Relaxed crystal structures

Ge3N4 (Fd-3m), relaxed in r2SCANh:
{"group": "Fd-3m", "origin": 2, "cell": {"a": 8.184}, "sites": [["Ge", "8a", 0.125, 0.125, 0.125], ["Ge", "16d", 0.5, 0.5, 0.5], ["N", "32e", 0.258, 0.258, 0.258]]}

Ge23RuN32 (P-43m), relaxed in r2SCANh:
{"group": "P-43m", "cell": {"a": 8.203}, "sites": [["Ru", "1a", 0, 0, 0], ["Ge", "3c", 0, 0.5, 0.5], ["Ge", "4e", 0.25, 0.25, 0.25], ["Ge", "4e", 0.6247, 0.6247, 0.6247], ["Ge", "12i", 0.1259, 0.1259, 0.6233], ["N", "4e", 0.3831, 0.3831, 0.3831], ["N", "12i", 0.8833, 0.8833, 0.3827], ["N", "4e", 0.8628, 0.8628, 0.8628], ["N", "12i", 0.368, 0.368, 0.8665]]}

RuN (F-43m), no spin, relaxed in r2SCANh:
{"group": "F-43m", "cell": {"a": 4.509}, "sites": [["Ru", "4a", 0, 0, 0], ["N", "4c", 0.25, 0.25, 0.25]]}

PtGe23N32 (R-3m), relaxed in r2SCANh:
{"group": "R-3m", "cell": {"a": 11.593, "c": 14.227}, "sites": [["Pt", "3a", 0, 0, 0], ["Ge", "9e", 0.5, 0, 0], ["Ge", "18h", 0.0836, -0.0836, 0.1684], ["Ge", "18g", 0.7501, 0, 0.5], ["Ge", "6c", 0, 0, 0.3757], ["Ge", "18h", -0.1671, 0.1671, 0.0413], ["N", "6c", 0, 0, 0.2433], ["N", "18h", -0.1666, 0.1666, -0.0915], ["N", "18h", 0.0888, -0.0888, 0.4196], ["N", "18h", -0.0792, 0.0792, 0.0898], ["N", "36i", -0.4109, -0.3222, 0.4188]]}

TiGe23N32 (R-3m), relaxed in r2SCANh:
{"group": "R-3m", "cell": {"a": 11.602, "c": 14.176}, "sites": [["Ti", "3a", 0, 0, 0], ["Ge", "9e", 0.5, 0, 0], ["Ge", "18h", 0.0837, -0.0837, 0.1664], ["Ge", "18g", 0.7503, 0, 0.5], ["Ge", "6c", 0, 0, 0.3748], ["Ge", "18h", -0.1676, 0.1676, 0.0424], ["N", "6c", 0, 0, 0.2407], ["N", "18h", -0.1668, 0.1668, -0.0913], ["N", "18h", 0.0885, -0.0885, 0.4192], ["N", "18h", -0.0802, 0.0802, 0.0873], ["N", "36i", -0.4109, -0.3218, 0.4192]]}

TiGe23N32 (P-43m), relaxed in r2SCANh:
{"group": "P-43m", "cell": {"a": 8.2}, "sites": [["Ti", "1a", 0, 0, 0], ["Ge", "3c", 0, 0.5, 0.5], ["Ge", "4e", 0.2501, 0.2501, 0.2501], ["Ge", "4e", 0.6249, 0.6249, 0.6249], ["Ge", "12i", 0.1258, 0.1258, 0.624], ["N", "4e", 0.3832, 0.3832, 0.3832], ["N", "12i", 0.8831, 0.8831, 0.383], ["N", "4e", 0.8645, 0.8645, 0.8645], ["N", "12i", 0.3676, 0.3676, 0.8669]]}

Ge23MoN32 (R-3m), relaxed in r2SCANh:
{"group": "R-3m", "cell": {"a": 11.618, "c": 14.213}, "sites": [["Mo", "3a", 0, 0, 0], ["Ge", "9e", 0.5, 0, 0], ["Ge", "18h", 0.0839, -0.0839, 0.1677], ["Ge", "18g", 0.7504, 0, 0.5], ["Ge", "6c", 0, 0, 0.3753], ["Ge", "18h", -0.1681, 0.1681, 0.0422], ["N", "6c", 0, 0, 0.2413], ["N", "18h", -0.1668, 0.1668, -0.0914], ["N", "18h", 0.0885, -0.0885, 0.4193], ["N", "18h", -0.0813, 0.0813, 0.0895], ["N", "36i", -0.4106, -0.3214, 0.4188]]}

Ge23WN32 (R-3m), relaxed in r2SCAN:
{"group": "R-3m", "cell": {"a": 11.666, "c": 14.276}, "sites": [["W", "3a", 0, 0, 0], ["Ge", "9e", 0.5, 0, 0], ["Ge", "18h", 0.0839, -0.0839, 0.168], ["Ge", "18g", 0.7504, 0, 0.5], ["Ge", "6c", 0, 0, 0.3754], ["Ge", "18h", -0.168, 0.168, 0.0421], ["N", "6c", 0, 0, 0.2415], ["N", "18h", -0.1668, 0.1668, -0.0915], ["N", "18h", 0.0886, -0.0886, 0.4194], ["N", "18h", -0.0809, 0.0809, 0.0892], ["N", "36i", -0.4105, -0.3214, 0.4188]]}

Ge24PN31 (R3m), relaxed in r2SCANh:
{"group": "R3m", "cell": {"a": 11.654, "c": 14.347}, "sites": [["P", "3a", 0, 0, 0.2499], ["Ge", "3a", 0, 0, -0.0028], ["Ge", "9b", 0.1666, -0.1666, 0.3332], ["Ge", "9b", 0.0877, -0.0877, 0.158], ["Ge", "9b", -0.0832, 0.0832, -0.1674], ["Ge", "18c", 0.7478, -0.0025, 0.5026], ["Ge", "3a", 0, 0, 0.4005], ["Ge", "3a", 0, 0, 0.6271], ["Ge", "9b", -0.1674, 0.1674, 0.0405], ["Ge", "9b", 0.1667, -0.1667, -0.0436], ["N", "3a", 0, 0, 0.7584], ["N", "9b", -0.1661, 0.1661, -0.0908], ["N", "9b", 0.1689, -0.1689, 0.0898], ["N", "9b", 0.0905, -0.0905, 0.4257], ["N", "9b", -0.0886, 0.0886, -0.4185], ["N", "9b", -0.0789, 0.0789, 0.0812], ["N", "9b", 0.0779, -0.0779, -0.0877], ["N", "18c", -0.4113, -0.322, 0.4193], ["N", "18c", 0.4072, 0.3219, -0.4197]]}

TiGe23N32 (C2/m), relaxed in r2SCANh:
{"group": "C2/m", "cell": {"a": 11.583, "b": 11.601, "c": 10.047, "beta": 125.32}, "sites": [["Ti", "2a", 0, 0, 0], ["Ge", "2b", 0, 0.5, 0], ["Ge", "4h", 0, 0.25, 0.5], ["Ge", "4i", 0.2496, 0, -0.001], ["Ge", "4f", 0.25, 0.25, 0.5], ["Ge", "8j", 0.2497, 0.1254, 0.2504], ["Ge", "8j", 0.2498, 0.375, 0.25], ["Ge", "4i", 0.5623, 0, 0.3751], ["Ge", "4i", 0.0634, 0, 0.3773], ["Ge", "8j", 0.5635, 0.2487, 0.8748], ["N", "4i", 0.3611, 0, 0.2408], ["N", "4i", 0.863, 0, 0.2423], ["N", "8j", 0.3631, 0.25, 0.7419], ["N", "4i", 0.131, 0, 0.2476], ["N", "4i", 0.6289, 0, 0.2423], ["N", "8j", 0.1288, 0.2502, 0.7409], ["N", "8j", 0.1311, 0.1203, 0.0072], ["N", "8j", 0.1287, 0.6163, 0.0082], ["N", "8j", 0.1285, 0.3668, 0.5075], ["N", "8j", 0.1291, 0.8667, 0.5086]]}

Ge24N31H (R3m), relaxed in r2SCAN:
{"group": "R3m", "cell": {"a": 11.583, "c": 14.435}, "sites": [["H", "3a", 0, 0, 0.2851], ["Ge", "3a", 0, 0, -0.005], ["Ge", "9b", 0.1645, -0.1645, 0.3339], ["Ge", "9b", 0.0808, -0.0808, 0.1599], ["Ge", "9b", -0.0836, 0.0836, -0.1684], ["Ge", "18c", 0.7489, 0.0005, 0.5014], ["Ge", "3a", 0, 0, 0.3896], ["Ge", "3a", 0, 0, 0.6257], ["Ge", "9b", -0.1679, 0.1679, 0.0393], ["Ge", "9b", 0.1668, -0.1668, -0.041], ["N", "3a", 0, 0, 0.7574], ["N", "9b", -0.1664, 0.1664, -0.0917], ["N", "9b", 0.166, -0.166, 0.092], ["N", "9b", 0.0899, -0.0899, 0.4255], ["N", "9b", -0.0898, 0.0898, -0.4178], ["N", "9b", -0.0793, 0.0793, 0.0793], ["N", "9b", 0.0784, -0.0784, -0.0885], ["N", "18c", -0.4104, -0.3224, 0.4189], ["N", "18c", 0.4168, 0.3236, -0.4189]]}

Ge23N32Te (R-3m), relaxed in r2SCANh:
{"group": "R-3m", "cell": {"a": 11.656, "c": 14.293}, "sites": [["Te", "3a", 0, 0, 0], ["Ge", "9e", 0.5, 0, 0], ["Ge", "18h", 0.0846, -0.0846, 0.1705], ["Ge", "18g", 0.7509, 0, 0.5], ["Ge", "6c", 0, 0, 0.3765], ["Ge", "18h", -0.1689, 0.1689, 0.0432], ["N", "6c", 0, 0, 0.2428], ["N", "18h", -0.1667, 0.1667, -0.0913], ["N", "18h", 0.0885, -0.0885, 0.4197], ["N", "18h", -0.0843, 0.0843, 0.0962], ["N", "36i", -0.4097, -0.3203, 0.418]]}

Ge23N32Te (R-3m), no spin, relaxed in r2SCANh:
{"group": "R-3m", "cell": {"a": 11.656, "c": 14.292}, "sites": [["Ge", "6c", 0, 0, 0.1235], ["Ge", "9d", 0.5, 0, 0.5], ["Ge", "18f", 0.2491, 0, 0], ["Ge", "18h", 0.0846, 0.9154, 0.6705], ["Ge", "18h", 0.1644, 0.8356, 0.2099], ["N", "6c", 0, 0, 0.2572], ["N", "18h", 0.0843, 0.9157, 0.4038], ["N", "18h", 0.0885, 0.9115, 0.9197], ["N", "18h", 0.1666, 0.8334, 0.0754], ["N", "36i", 0.013, 0.2569, 0.7486], ["Te", "3b", 0, 0, 0.5]]}

PdGe23N32 (R-3m), relaxed in r2SCANh:
{"group": "R-3m", "cell": {"a": 11.592, "c": 14.198}, "sites": [["Pd", "3a", 0, 0, 0], ["Ge", "9e", 0.5, 0, 0], ["Ge", "18h", 0.0835, -0.0835, 0.1674], ["Ge", "18g", 0.7502, 0, 0.5], ["Ge", "6c", 0, 0, 0.3753], ["Ge", "18h", -0.1672, 0.1672, 0.0414], ["N", "6c", 0, 0, 0.2426], ["N", "18h", -0.1667, 0.1667, -0.0915], ["N", "18h", 0.0887, -0.0887, 0.4195], ["N", "18h", -0.0794, 0.0794, 0.0893], ["N", "36i", -0.411, -0.3223, 0.419]]}
